Relaxed structures: Ccce AuSn4(001) on Im-3m W(110)

2 cells of AuSn4(001) on 11 of W(110), with [1-10] along [3-3-1]; the film is strained by +2.1% and −1.4% in the plane and −0.3% along its normal. The learned potential PET-MAD placed the film on the substrate, for up to three pairs of terminations. DFT then relaxed up to 6 Å on each side of the interface, with the rest of the substrate held and the rest of the film rigid, and the same atoms of each slab alone.

The interface (8 Au, 32 Sn and 66 W atoms), relaxed in r2SCAN+rVV10:
106
Lattice="-6.3832 2.5792 0 -4.5594 -10.3168 0 0 0 38.4" pbc="T T F"
W -6.382 -9.024 6.848
W -10.03 -6.445 6.848
W -7.294 -6.445 6.848
W -4.559 -6.445 6.848
W -8.206 -3.866 6.848
W -5.47 -3.866 6.848
W -2.735 -3.866 6.848
W -6.382 -1.287 6.848
W -3.647 -1.287 6.848
W -0.911 -1.287 6.848
W -4.559 1.292 6.848
W -4.558 -10.315 9
W -8.206 -7.736 9
W -5.47 -7.736 9
W -9.118 -5.157 9
W -6.382 -5.157 9
W -3.646 -5.157 9
W -7.294 -2.578 9
W -4.558 -2.578 9
W -1.823 -2.578 9
W -5.47 0.001 9
W -2.734 0.001 9
W -6.383 -9.027 11.228
W -10.031 -6.448 11.228
W -7.295 -6.448 11.228
W -4.559 -6.448 11.228
W -8.207 -3.869 11.228
W -5.471 -3.869 11.228
W -2.736 -3.869 11.228
W -6.383 -1.29 11.228
W -3.647 -1.29 11.228
W -0.912 -1.29 11.228
W -4.559 1.29 11.228
W -4.559 -10.313 13.459
W -8.21 -7.728 13.464
W -5.476 -7.728 13.466
W -9.121 -5.152 13.47
W -6.385 -5.154 13.479
W -3.647 -5.156 13.474
W -7.296 -2.58 13.472
W -4.56 -2.581 13.466
W -1.825 -2.581 13.467
W -5.474 0.001 13.466
W -2.737 0.005 13.461
W -6.394 -9.023 15.669
W -10.04 -6.43 15.688
W -7.306 -6.429 15.711
W -4.556 -6.437 15.717
W -8.21 -3.856 15.724
W -5.476 -3.874 15.707
W -2.733 -3.867 15.709
W -6.371 -1.28 15.703
W -3.641 -1.28 15.684
W -0.914 -1.289 15.7
W -4.571 1.297 15.7
W -4.543 -10.275 17.882
W -5.553 -7.765 17.863
W -8.239 -7.724 17.888
W -9.161 -5.195 17.944
W -6.41 -5.166 17.934
W -3.625 -5.125 17.941
W -1.823 -2.603 17.893
W -7.259 -2.529 17.899
W -4.534 -2.534 17.858
W -5.478 0 17.92
W -2.734 0.019 17.883
Sn -4.691 -6.699 20.177
Sn -8.078 -3.825 20.198
Sn -0.736 -1.357 20.164
Au -3.646 -1.136 20.225
Sn -7.325 -8.699 20.348
Sn -5.027 -3.665 20.285
Au -9.609 -6.929 20.356
Sn -5.646 -0.687 22.061
Sn -2.328 -4.216 22.377
Sn -5.964 -7.296 22.725
Sn -8.383 -5.404 22.709
Sn -10.551 -7.868 22.954
Sn -2.514 -1.199 22.955
Sn -5.482 -4.181 23.219
Au -3.493 -6.135 24.284
Au -4.424 0.383 24.352
Sn -4.708 -8.482 25.378
Sn -7.677 -7.67 25.379
Sn -2.206 -3.801 25.379
Sn -5.62 -2.034 25.378
Sn -5.167 -5.256 26.446
Sn -8.138 -4.446 26.45
Sn -2.666 -0.578 26.45
Sn -6.079 1.192 26.446
Au -9.391 -6.785 27.54
Au -3.92 -2.916 27.54
Sn -7.525 -8.651 28.518
Sn -4.875 -7.504 28.532
Sn -8.437 -2.203 28.518
Sn -5.787 -1.056 28.532
Sn -7.984 -5.568 29.814
Sn -5.325 -4.131 29.817
Sn -2.512 -1.7 29.814
Sn -6.237 2.317 29.817
Au -3.463 -6.14 30.48
Au -4.375 0.308 30.48
Sn -4.635 -8.281 31.682
Sn -7.727 -7.876 31.657
Sn -2.256 -4.007 31.657
Sn -5.547 -1.833 31.682

The strained slab of Ccce AuSn4(001) alone (8 Au and 32 Sn atoms), relaxed in r2SCAN+rVV10:
40
Lattice="-6.3832 2.5792 0 -4.5594 -10.3168 0 0 0 25.6" pbc="T T F"
Sn -5.204 -4.733 6.974
Sn -8.246 -4.408 6.983
Sn -2.774 -0.539 6.983
Sn -6.115 1.715 6.974
Au -9.467 -6.503 8.246
Au -3.995 -2.635 8.246
Sn -7.607 -8.542 8.839
Sn -4.942 -7.041 8.838
Sn -2.136 -4.673 8.839
Sn -5.854 -0.593 8.838
Sn -8.045 -5.171 10.187
Sn -5.417 -3.967 10.185
Sn -2.574 -1.302 10.187
Sn -6.329 2.481 10.185
Au -3.538 -5.857 11.11
Au -4.45 0.591 11.11
Sn -4.79 -8.199 12.271
Sn -7.759 -7.387 12.272
Sn -2.288 -3.518 12.272
Sn -5.702 -1.751 12.271
Sn -5.249 -4.972 13.339
Sn -8.22 -4.163 13.342
Sn -2.748 -0.294 13.342
Sn -6.161 1.476 13.339
Au -9.473 -6.502 14.433
Au -4.002 -2.633 14.433
Sn -7.607 -8.368 15.411
Sn -4.957 -7.221 15.425
Sn -2.136 -4.499 15.411
Sn -5.869 -0.773 15.425
Sn -10.879 -7.716 16.71
Sn -8.066 -5.285 16.707
Sn -5.407 -3.847 16.71
Sn -2.594 -1.416 16.707
Au -3.545 -5.856 17.373
Au -4.457 0.592 17.373
Sn -7.809 -7.593 18.55
Sn -2.338 -3.724 18.55
Sn -4.717 -7.998 18.575
Sn -5.629 -1.55 18.575
